Relaxed structures from a DFT study of one Ca atom on free-standing monolayer 1H-MoS2 with two S vacancies, one in each face and as close as they can be

They can include metastable forms and reference structures, such as a clean host or a free molecule. Learned potentials proposed many of the starting structures, and made any amorphous part.

A slab (CaMo27S52), relaxed in r2SCAN+rVV10:
80
Lattice="14.2758 8.2421 0 -14.2758 8.2421 0 0 0 17" pbc="T T F"
S -1.54 2.747 6.439
S 1.538 2.746 6.439
S -1.584 13.768 6.42
S 1.581 13.769 6.421
S -4.733 2.757 6.496
S 4.731 2.757 6.497
S -9.532 5.525 6.478
S -6.353 5.517 6.498
S -3.176 5.509 6.487
S -0.001 5.549 6.468
S 3.174 5.509 6.487
S 6.35 5.518 6.497
S 9.53 5.524 6.478
S -11.262 8.276 6.481
S -7.996 8.275 6.501
S -4.786 8.266 6.496
S -1.601 8.27 6.481
S 1.599 8.271 6.481
S 4.784 8.266 6.496
S 7.993 8.275 6.5
S 11.259 8.276 6.479
S -6.362 11.01 6.494
S -3.179 11.012 6.477
S -0.001 11.001 6.461
S 3.176 11.013 6.477
S 6.36 11.01 6.495
Mo -0.002 14.738 7.891
Mo -1.325 0.982 7.986
Mo 1.323 0.983 7.988
Mo -3.146 3.669 8.038
Mo -0.001 3.707 8.017
Mo 3.144 3.67 8.038
Mo -7.959 6.436 8.045
Mo -4.763 6.43 8.048
Mo -1.59 6.439 8.035
Mo 1.588 6.44 8.035
Mo 4.761 6.431 8.048
Mo 7.956 6.437 8.045
Mo -9.608 9.182 8.047
Mo -3.185 9.188 8.041
Mo -0.001 9.182 8.031
Mo 3.182 9.189 8.041
Mo 9.606 9.182 8.047
Mo -4.757 11.934 8.037
Mo -1.57 11.934 8.011
Mo 1.567 11.935 8.011
Mo 4.754 11.935 8.038
Mo -3.113 14.672 8.006
Mo 3.11 14.672 8.007
Mo -6.331 3.682 8.051
Mo 6.329 3.682 8.051
Mo -6.381 9.18 8.051
Mo 6.379 9.18 8.051
S -1.498 13.835 9.538
S 1.494 13.836 9.538
S -1.505 2.714 9.593
S 1.503 2.716 9.593
S -4.723 2.761 9.597
S 4.721 2.761 9.597
S -9.563 5.534 9.58
S -6.356 5.52 9.6
S -3.164 5.504 9.595
S -0.001 5.532 9.587
S 3.162 5.505 9.596
S 6.354 5.52 9.6
S 9.561 5.534 9.579
S -11.337 8.274 9.566
S -7.999 8.269 9.597
S -4.777 8.269 9.598
S -1.593 8.271 9.59
S 1.59 8.272 9.59
S 4.775 8.269 9.598
S 7.997 8.27 9.597
S 11.335 8.273 9.565
S -6.351 11.016 9.6
S -3.159 11.031 9.585
S -0.001 11.017 9.573
S 3.156 11.032 9.585
S 6.349 11.016 9.6
Ca -0.005 16.167 10.58
